Relaxed structures from a DFT study of V on Au's site at the coherent twin boundary on (111) in Au (Fm-3m)

They can include metastable forms and reference structures, such as a clean host or a free molecule. Learned potentials proposed many of the starting structures, and made any amorphous part.

A guest at one site (Au167V, net moment 3 μB), relaxed in r2SCAN:
168
Lattice="8.7494 -5.0515 0 0 10.1029 0 0 0 33.4003" pbc="T T T"
Au 2.916 0.022 0.005
Au 1.477 2.515 0.005
Au 4.356 2.515 0.005
Au 5.833 -3.368 2.352
Au 1.476 -0.812 2.352
Au 4.357 -0.812 2.352
Au 7.291 -0.842 2.352
Au 0.035 1.684 2.352
V 2.916 1.684 2.352
Au 5.798 1.684 2.352
Au 1.476 4.179 2.352
Au 4.357 4.179 2.352
Au 7.291 4.21 2.352
Au 0 6.735 2.352
Au 2.916 6.735 2.352
Au 7.297 -4.205 4.726
Au 5.826 -1.681 4.726
Au 8.736 -1.676 4.742
Au 7.285 0.846 4.726
Au 1.477 0.853 4.699
Au 4.356 0.853 4.699
Au 2.916 3.346 4.699
Au 5.846 3.375 4.742
Au 1.457 5.886 4.726
Au 4.376 5.886 4.726
Au 0.007 8.422 4.726
Au 2.916 8.404 4.742
Au 4.376 -2.526 7.126
Au 7.291 -2.527 7.126
Au 0.001 0.001 7.12
Au 2.916 0.004 7.118
Au 5.832 0.001 7.12
Au 1.461 2.524 7.118
Au 4.372 2.524 7.118
Au 7.292 2.525 7.126
Au 0.001 5.052 7.126
Au 2.916 5.05 7.12
Au 5.832 5.052 7.126
Au 1.457 7.577 7.126
Au 2.916 -1.684 9.517
Au 5.834 -1.685 9.52
Au 1.458 0.842 9.515
Au 4.375 0.842 9.515
Au 7.293 0.842 9.52
Au -0.001 3.368 9.517
Au 2.916 3.368 9.515
Au 5.833 3.368 9.517
Au 8.748 3.366 9.52
Au 1.458 5.895 9.52
Au 4.375 5.895 9.52
Au 7.29 5.893 9.52
Au 5.833 -3.368 11.907
Au 1.458 -0.842 11.899
Au 4.374 -0.842 11.899
Au 7.291 -0.842 11.902
Au 0 1.684 11.899
Au 2.916 1.684 11.899
Au 5.833 1.684 11.899
Au 1.458 4.209 11.899
Au 4.375 4.209 11.899
Au 7.292 4.21 11.902
Au 0 6.735 11.907
Au 2.916 6.735 11.902
Au 4.374 -2.524 14.286
Au 7.293 -2.526 14.286
Au 0.001 0 14.285
Au 2.916 0.001 14.285
Au 5.832 0 14.285
Au 1.459 2.525 14.285
Au 4.374 2.525 14.285
Au 7.29 2.526 14.286
Au 0.001 5.05 14.286
Au 2.916 5.051 14.285
Au 5.832 5.05 14.286
Au 1.459 7.578 14.286
Au 7.291 -4.21 16.668
Au 2.916 -1.684 16.67
Au 5.833 -1.684 16.668
Au 1.459 0.842 16.669
Au 4.374 0.842 16.669
Au 7.291 0.842 16.668
Au 0 3.368 16.67
Au 2.916 3.367 16.669
Au 5.833 3.368 16.67
Au 1.458 5.893 16.668
Au 4.375 5.893 16.668
Au 0 8.419 16.668
Au 5.833 -3.368 19.052
Au 1.458 -0.842 19.053
Au 4.375 -0.842 19.053
Au 7.291 -0.842 19.053
Au 0 1.683 19.053
Au 2.916 1.684 19.052
Au 5.833 1.683 19.053
Au 1.459 4.21 19.053
Au 4.374 4.21 19.053
Au 7.291 4.21 19.053
Au 0 6.735 19.052
Au 2.916 6.735 19.053
Au 4.375 -2.526 21.436
Au 7.291 -2.526 21.436
Au 0 0 21.437
Au 2.916 0.001 21.435
Au 5.833 0 21.437
Au 1.459 2.525 21.435
Au 4.374 2.525 21.435
Au 7.291 2.526 21.436
Au 0 5.051 21.436
Au 2.916 5.052 21.437
Au 5.833 5.051 21.436
Au 1.458 7.577 21.436
Au 7.291 -4.21 23.831
Au 2.916 -1.684 23.831
Au 5.833 -1.683 23.831
Au 1.46 0.843 23.83
Au 4.373 0.843 23.83
Au 7.291 0.841 23.831
Au 0 3.368 23.831
Au 2.916 3.366 23.83
Au 5.833 3.368 23.831
Au 1.459 5.894 23.831
Au 4.374 5.894 23.831
Au -0.001 8.42 23.831
Au 4.375 -2.525 26.225
Au 7.292 -2.526 26.225
Au 0.002 0.001 26.224
Au 2.916 0 26.228
Au 5.831 0.001 26.224
Au 1.459 2.526 26.228
Au 4.374 2.526 26.228
Au 7.291 2.526 26.225
Au 2.916 5.049 26.224
Au 0 5.051 26.225
Au 5.832 5.051 26.225
Au 1.458 7.578 26.225
Au 5.833 -3.368 28.606
Au 1.459 -0.843 28.611
Au 4.374 -0.843 28.611
Au 7.288 -0.84 28.604
Au 0 1.685 28.611
Au 2.916 1.684 28.611
Au 5.833 1.685 28.611
Au 1.457 4.209 28.611
Au 4.375 4.209 28.611
Au 7.294 4.211 28.604
Au 0 6.735 28.606
Au 2.916 6.732 28.604
Au 7.29 -4.209 30.99
Au 2.916 -1.682 30.994
Au 5.833 -1.685 30.99
Au 1.461 0.843 30.997
Au 4.372 0.843 30.997
Au 7.292 0.843 30.99
Au 0.001 3.367 30.994
Au 2.916 3.365 30.997
Au 5.832 3.367 30.994
Au 1.457 5.894 30.99
Au 4.376 5.894 30.99
Au 0 8.418 30.99
Au 4.375 -2.518 33.378
Au 7.298 -2.53 33.378
Au 5.846 -0.008 33.362
Au 7.285 2.521 33.378
Au 0.007 5.048 33.378
Au 5.826 5.048 33.378
Au 8.736 5.044 33.362
Au 2.916 5.067 33.362
Au 1.457 7.585 33.378

A guest at one site (Au167V, net moment 3 μB), relaxed in r2SCAN:
168
Lattice="8.7494 -5.0515 0 0 10.1029 0 0 0 33.4003" pbc="T T T"
Au 5.832 -3.367 2.36
Au 1.457 -0.841 2.363
Au 4.373 -0.84 2.355
Au 7.29 -0.845 2.355
Au 0 1.682 2.363
Au 2.917 1.684 2.36
Au 5.836 1.684 2.355
Au 1.459 4.207 2.355
Au 4.377 4.212 2.355
Au 7.293 4.21 2.363
Au 0 6.734 2.36
Au 2.913 6.736 2.355
Au 2.925 -1.689 4.735
Au 5.835 -1.686 4.74
Au 4.372 0.841 4.74
Au 7.292 0.845 4.74
Au 0 3.378 4.735
Au 2.914 3.366 4.74
Au 5.824 3.363 4.735
Au 1.458 5.896 4.74
Au 4.377 5.892 4.74
Au 7.309 -4.22 4.766
Au 1.441 0.832 4.766
Au 0 8.439 4.766
Au 7.313 -2.559 7.128
Au 4.376 -2.526 7.128
V 0 0 7.128
Au 2.876 -0.003 7.128
Au 5.833 0 7.128
Au 1.436 2.492 7.128
Au 4.374 2.525 7.128
Au 7.309 2.562 7.128
Au 5.873 5.049 7.128
Au 0 5.052 7.128
Au 2.916 5.051 7.128
Au 1.441 7.613 7.128
Au 7.309 -4.22 9.491
Au 2.925 -1.689 9.522
Au 5.835 -1.686 9.516
Au 1.441 0.832 9.491
Au 4.372 0.841 9.516
Au 7.292 0.845 9.516
Au 0 3.378 9.522
Au 2.914 3.366 9.516
Au 5.824 3.363 9.522
Au 1.458 5.896 9.516
Au 4.377 5.892 9.516
Au 0 8.439 9.491
Au 5.832 -3.367 11.897
Au 1.457 -0.841 11.893
Au 4.373 -0.84 11.901
Au 7.29 -0.845 11.901
Au 0 1.682 11.893
Au 2.917 1.684 11.897
Au 5.836 1.684 11.901
Au 1.459 4.207 11.901
Au 4.377 4.212 11.901
Au 7.293 4.21 11.893
Au 0 6.734 11.897
Au 2.913 6.736 11.901
Au 4.373 -2.525 14.287
Au 7.291 -2.527 14.281
Au 0 0 14.279
Au 2.916 0.001 14.281
Au 5.833 0 14.283
Au 1.458 2.525 14.281
Au 4.377 2.527 14.287
Au 7.292 2.526 14.281
Au 0 5.049 14.287
Au 2.916 5.051 14.283
Au 5.834 5.052 14.281
Au 1.457 7.578 14.281
Au 7.292 -4.21 16.664
Au 2.915 -1.683 16.667
Au 5.834 -1.684 16.666
Au 1.458 0.842 16.664
Au 4.374 0.841 16.666
Au 7.291 0.843 16.666
Au 0 3.366 16.667
Au 2.915 3.367 16.666
Au 5.835 3.369 16.667
Au 1.458 5.894 16.666
Au 4.376 5.893 16.666
Au 0 8.42 16.664
Au 5.833 -3.368 19.05
Au 4.375 -0.843 19.049
Au 7.292 -0.842 19.049
Au 2.917 1.684 19.05
Au 5.832 1.684 19.049
Au 1.458 4.21 19.049
Au 4.375 4.209 19.049
Au 0 6.735 19.05
Au 2.917 6.736 19.049
Au 1.457 -0.841 19.051
Au 0 1.683 19.051
Au 7.292 4.21 19.051
Au 4.375 -2.526 21.435
Au 7.291 -2.525 21.433
Au 0 0 21.435
Au 2.917 0 21.433
Au 5.833 0 21.432
Au 1.458 2.526 21.433
Au 4.374 2.525 21.435
Au 7.291 2.525 21.433
Au 0 5.052 21.435
Au 2.916 5.051 21.432
Au 5.832 5.051 21.433
Au 1.459 7.577 21.433
Au 7.291 -4.209 23.828
Au 2.916 -1.684 23.828
Au 5.834 -1.683 23.828
Au 1.458 0.842 23.828
Au 4.375 0.841 23.828
Au 7.29 0.842 23.828
Au 0 3.367 23.828
Au 2.916 3.368 23.828
Au 5.833 3.368 23.828
Au 1.459 5.894 23.828
Au 4.375 5.892 23.828
Au 0 8.419 23.828
Au 4.375 -2.526 26.222
Au 7.291 -2.525 26.224
Au 0 0 26.222
Au 2.917 0 26.224
Au 5.833 0 26.225
Au 1.458 2.526 26.224
Au 4.374 2.525 26.222
Au 7.291 2.525 26.224
Au 0 5.052 26.222
Au 2.916 5.051 26.225
Au 5.832 5.051 26.224
Au 1.459 7.577 26.224
Au 5.833 -3.368 28.607
Au 1.457 -0.841 28.606
Au 4.375 -0.843 28.607
Au 7.292 -0.842 28.607
Au 0 1.683 28.606
Au 2.917 1.684 28.607
Au 5.832 1.684 28.607
Au 1.458 4.21 28.607
Au 4.375 4.209 28.607
Au 7.292 4.21 28.606
Au 0 6.735 28.607
Au 2.917 6.736 28.607
Au 7.292 -4.21 30.992
Au 2.915 -1.683 30.99
Au 5.834 -1.684 30.991
Au 1.458 0.842 30.992
Au 4.374 0.841 30.991
Au 7.291 0.843 30.991
Au 0 3.366 30.99
Au 2.915 3.367 30.991
Au 5.835 3.369 30.99
Au 1.458 5.894 30.991
Au 4.376 5.893 30.991
Au 0 8.42 30.992
Au 4.373 -2.525 33.37
Au 7.291 -2.527 33.376
Au 0 0 33.378
Au 2.916 0.001 33.376
Au 5.833 0 33.374
Au 1.458 2.525 33.376
Au 4.377 2.527 33.37
Au 7.292 2.526 33.376
Au 0 5.049 33.37
Au 2.916 5.051 33.374
Au 5.834 5.052 33.376
Au 1.457 7.578 33.376

A guest at one site (Au167V, net moment 3 μB), relaxed in r2SCAN:
168
Lattice="8.7494 -5.0515 0 0 10.1029 0 0 0 33.4003" pbc="T T T"
Au 4.388 -0.85 2.345
Au 1.458 4.225 2.345
Au 7.278 4.202 2.345
Au 5.84 -3.372 2.36
Au 1.458 -0.82 2.388
Au 7.299 -0.846 2.36
Au 0.019 1.673 2.388
Au 2.897 1.673 2.388
Au 5.826 1.679 2.36
Au 4.367 4.206 2.36
Au -0.001 6.744 2.36
Au 2.917 6.744 2.36
Au 7.326 -4.209 4.735
Au 2.899 -1.653 4.735
Au 5.834 -1.684 4.735
V 1.458 0.842 4.736
Au 4.34 0.842 4.735
Au 7.291 0.842 4.732
Au 0.018 3.337 4.735
Au 2.899 3.337 4.735
Au 5.832 3.367 4.735
Au 1.458 5.894 4.735
Au 4.375 5.893 4.732
Au 0.018 8.45 4.735
Au 7.276 -2.517 7.14
Au 0.02 0.011 7.092
Au 2.897 0.011 7.092
Au 5.825 0.006 7.118
Au 8.748 -0.009 7.118
Au 1.458 2.503 7.092
Au 4.39 2.534 7.14
Au 7.3 2.529 7.118
Au 2.918 5.042 7.118
Au 5.84 5.057 7.118
Au 1.458 7.56 7.14
Au 4.366 7.581 7.118
Au 2.918 -1.681 9.519
Au 5.829 -1.682 9.518
Au 1.458 0.842 9.512
Au 4.373 0.839 9.519
Au 7.291 0.842 9.512
Au 0.003 3.368 9.519
Au 2.913 3.368 9.519
Au 5.836 3.37 9.518
Au 8.748 3.37 9.519
Au 1.458 5.889 9.518
Au 4.375 5.893 9.512
Au 7.293 5.891 9.519
Au 5.83 -3.365 11.901
Au 1.458 -0.842 11.899
Au 4.373 -0.841 11.903
Au 7.287 -0.84 11.901
Au 0 1.684 11.899
Au 2.917 1.684 11.899
Au 5.836 1.687 11.901
Au 1.458 4.208 11.903
Au 4.379 4.211 11.901
Au 7.292 4.21 11.903
Au 0.001 6.731 11.901
Au 2.916 6.731 11.901
Au 7.291 -2.526 14.282
Au 0 0 14.283
Au 2.916 0 14.283
Au 5.831 0.002 14.286
Au 8.748 -0.002 14.286
Au 1.458 2.525 14.283
Au 4.375 2.526 14.282
Au 7.294 2.526 14.286
Au 2.917 5.049 14.286
Au 5.834 5.054 14.286
Au 1.458 7.577 14.282
Au 4.372 7.577 14.286
Au 7.292 -4.209 16.669
Au 2.916 -1.683 16.669
Au 5.833 -1.684 16.665
Au 1.458 0.842 16.667
Au 4.374 0.842 16.669
Au 7.291 0.842 16.668
Au 0 3.367 16.669
Au 2.916 3.367 16.669
Au 5.833 3.367 16.665
Au 1.458 5.894 16.665
Au 4.375 5.893 16.668
Au 0.001 8.42 16.669
Au 5.833 -3.367 19.051
Au 1.458 -0.841 19.053
Au 4.376 -0.842 19.051
Au 7.29 -0.842 19.051
Au 0.001 1.683 19.053
Au 2.915 1.683 19.053
Au 5.833 1.685 19.051
Au 1.458 4.211 19.051
Au 4.375 4.209 19.051
Au 7.29 4.209 19.051
Au 0.001 6.735 19.051
Au 2.916 6.735 19.051
Au 7.291 -2.526 21.435
Au 2.917 -0.001 21.435
Au 5.833 0.001 21.435
Au 8.749 0 21.435
Au 1.458 2.527 21.435
Au 4.374 2.526 21.435
Au 7.292 2.525 21.435
Au 2.917 5.051 21.435
Au 5.833 5.052 21.435
Au 8.748 5.051 21.435
Au 1.458 7.578 21.435
Au 4.374 7.577 21.435
Au 7.291 -4.21 23.83
Au 2.917 -1.684 23.83
Au 5.833 -1.684 23.828
Au 1.458 0.842 23.826
Au 4.375 0.841 23.83
Au 7.291 0.842 23.832
Au 0 3.368 23.83
Au 2.916 3.368 23.83
Au 5.832 3.367 23.828
Au 1.458 5.894 23.828
Au 4.375 5.893 23.832
Au -0.001 8.419 23.83
Au 4.375 -2.525 26.224
Au 7.292 -2.526 26.224
Au 0.002 0.001 26.223
Au 2.915 0.001 26.223
Au 5.833 -0.001 26.224
Au 1.458 2.524 26.223
Au 4.374 2.525 26.224
Au 7.29 2.526 26.224
Au 0.001 5.052 26.224
Au 2.916 5.052 26.224
Au 5.833 5.051 26.224
Au 1.458 7.578 26.224
Au 5.834 -3.368 28.607
Au 1.458 -0.841 28.61
Au 4.372 -0.841 28.606
Au 7.292 -0.842 28.607
Au 0 1.684 28.61
Au 2.916 1.684 28.61
Au 5.832 1.684 28.607
Au 1.458 4.207 28.606
Au 4.374 4.209 28.607
Au 7.294 4.211 28.606
Au 0 6.736 28.607
Au 2.916 6.736 28.607
Au 7.291 -4.209 30.993
Au 2.916 -1.684 30.993
Au 5.83 -1.682 30.986
Au 1.458 0.842 30.994
Au 4.375 0.843 30.993
Au 7.291 0.842 30.988
Au -0.001 3.368 30.993
Au 2.917 3.368 30.993
Au 5.836 3.369 30.986
Au 1.458 5.89 30.986
Au 4.375 5.893 30.988
Au 0 8.419 30.993
Au 7.292 -2.526 33.375
Au 0.002 0.001 33.379
Au 2.914 0.001 33.379
Au 5.834 0.001 33.372
Au 8.748 0 33.372
Au 1.458 2.523 33.379
Au 4.373 2.525 33.375
Au 7.291 2.524 33.372
Au 2.918 5.052 33.372
Au 5.832 5.052 33.372
Au 1.458 7.579 33.375
Au 4.374 7.576 33.372

A guest at one site (Au167V, net moment 3 μB), relaxed in r2SCAN:
168
Lattice="8.7494 -5.0515 0 0 10.1029 0 0 0 33.4003" pbc="T T T"
Au 1.439 -0.831 2.317
Au 4.368 -0.837 2.344
Au 7.29 -0.85 2.344
Au 0 1.662 2.317
Au 5.84 1.687 2.344
Au 1.459 4.202 2.344
Au 4.381 4.214 2.344
Au 7.31 4.22 2.317
Au 2.909 6.738 2.344
Au 5.819 -3.36 2.359
Au 2.93 1.692 2.359
Au 0 6.719 2.359
Au 7.293 -4.211 4.725
Au 2.916 -1.683 4.728
Au 5.833 -1.682 4.732
Au 1.456 0.841 4.725
Au 4.376 0.841 4.732
Au 7.29 0.842 4.732
Au 0 3.367 4.728
Au 2.916 3.369 4.732
Au 5.834 3.368 4.728
Au 1.46 5.893 4.732
Au 4.374 5.892 4.732
Au 0 8.422 4.725
Au 4.379 -2.528 7.129
Au 7.293 -2.525 7.121
Au 0 0 7.122
Au 2.917 -0.002 7.121
Au 5.833 0 7.128
Au 1.457 2.527 7.121
Au 4.37 2.523 7.129
Au 7.289 2.526 7.121
Au 5.833 5.05 7.121
Au 0 5.057 7.129
Au 2.916 5.051 7.128
Au 1.46 7.578 7.121
Au 7.292 -4.21 9.516
Au 2.917 -1.684 9.516
Au 5.835 -1.684 9.521
Au 1.458 0.842 9.516
Au 4.373 0.84 9.521
Au 7.291 0.844 9.521
Au 0 3.368 9.516
Au 2.914 3.367 9.521
Au 5.833 3.367 9.516
Au 1.459 5.895 9.521
Au 4.376 5.892 9.521
Au 0 8.42 9.516
Au 5.833 -3.368 11.903
Au 1.458 -0.842 11.902
Au 4.374 -0.843 11.902
Au 7.293 -0.842 11.902
Au 0 1.683 11.902
Au 2.916 1.684 11.903
Au 5.832 1.685 11.902
Au 1.457 4.21 11.902
Au 4.375 4.208 11.902
Au 7.292 4.21 11.902
Au 0 6.736 11.903
Au 2.917 6.737 11.902
Au 4.375 -2.526 14.289
Au 7.291 -2.525 14.286
Au 0 0 14.287
Au 2.917 0 14.286
Au 5.833 0 14.283
Au 1.458 2.526 14.286
Au 4.374 2.526 14.289
Au 7.291 2.526 14.286
Au 0 5.052 14.289
Au 2.916 5.051 14.283
Au 5.833 5.051 14.286
Au 1.458 7.577 14.286
Au 7.291 -4.21 16.669
Au 2.916 -1.683 16.67
Au 5.834 -1.683 16.67
Au 1.458 0.842 16.669
Au 4.375 0.841 16.67
Au 7.29 0.842 16.67
Au 0 3.367 16.67
Au 2.915 3.369 16.67
Au 5.834 3.368 16.67
Au 1.46 5.894 16.67
Au 4.374 5.892 16.67
Au 0 8.419 16.669
Au 5.831 -3.367 19.052
Au 1.457 -0.841 19.054
Au 4.374 -0.842 19.054
Au 7.292 -0.842 19.054
Au 0 1.683 19.054
Au 2.918 1.685 19.052
Au 5.833 1.684 19.054
Au 1.458 4.209 19.054
Au 4.375 4.209 19.054
Au 7.292 4.21 19.054
Au 0 6.733 19.052
Au 2.917 6.736 19.054
Au 4.374 -2.525 21.438
Au 7.291 -2.527 21.436
Au 0 0 21.439
Au 2.916 0.001 21.436
Au 5.833 0 21.437
Au 1.459 2.525 21.436
Au 4.375 2.526 21.438
Au 7.292 2.526 21.436
Au 0 5.051 21.438
Au 2.916 5.051 21.437
Au 5.834 5.052 21.436
Au 1.457 7.577 21.436
Au 7.292 -4.21 23.835
Au 2.914 -1.682 23.83
Au 5.833 -1.684 23.831
Au 1.458 0.842 23.835
Au 4.374 0.843 23.831
Au 7.292 0.842 23.831
Au 0 3.365 23.83
Au 2.917 3.367 23.831
Au 5.835 3.369 23.83
Au 1.458 5.893 23.831
Au 4.375 5.894 23.831
Au 0 8.42 23.835
Au 4.372 -2.524 26.222
Au 7.29 -2.526 26.228
Au 0 0 26.229
Au 2.917 0.001 26.228
Au 5.833 0 26.224
Au 1.459 2.526 26.228
Au 4.378 2.528 26.222
Au 7.292 2.525 26.228
Au 0 5.048 26.222
Au 2.916 5.051 26.224
Au 5.833 5.052 26.228
Au 1.458 7.576 26.228
Au 5.834 -3.368 28.611
Au 1.456 -0.841 28.614
Au 4.376 -0.841 28.607
Au 7.29 -0.842 28.607
Au 0 1.681 28.614
Au 2.916 1.683 28.611
Au 5.833 1.682 28.607
Au 1.46 4.21 28.607
Au 4.374 4.21 28.607
Au 7.293 4.211 28.614
Au 0 6.736 28.611
Au 2.916 6.734 28.607
Au 7.31 -4.22 31.022
Au 2.93 -1.692 30.98
Au 5.84 -1.687 30.996
Au 1.439 0.831 31.022
Au 4.368 0.837 30.996
Au 7.29 0.85 30.996
Au 0 3.383 30.98
Au 2.909 3.364 30.996
Au 5.819 3.36 30.98
Au 1.459 5.902 30.996
Au 4.381 5.889 30.996
Au 0 8.441 31.022
Au 7.309 -2.556 33.37
Au 4.375 -2.526 33.37
V 0 0 33.369
Au 2.881 0 33.37
Au 5.833 0 33.369
Au 1.441 2.495 33.37
Au 4.375 2.526 33.37
Au 7.309 2.556 33.37
Au 0 5.051 33.37
Au 2.916 5.051 33.369
Au 5.868 5.051 33.37
Au 1.441 7.608 33.37
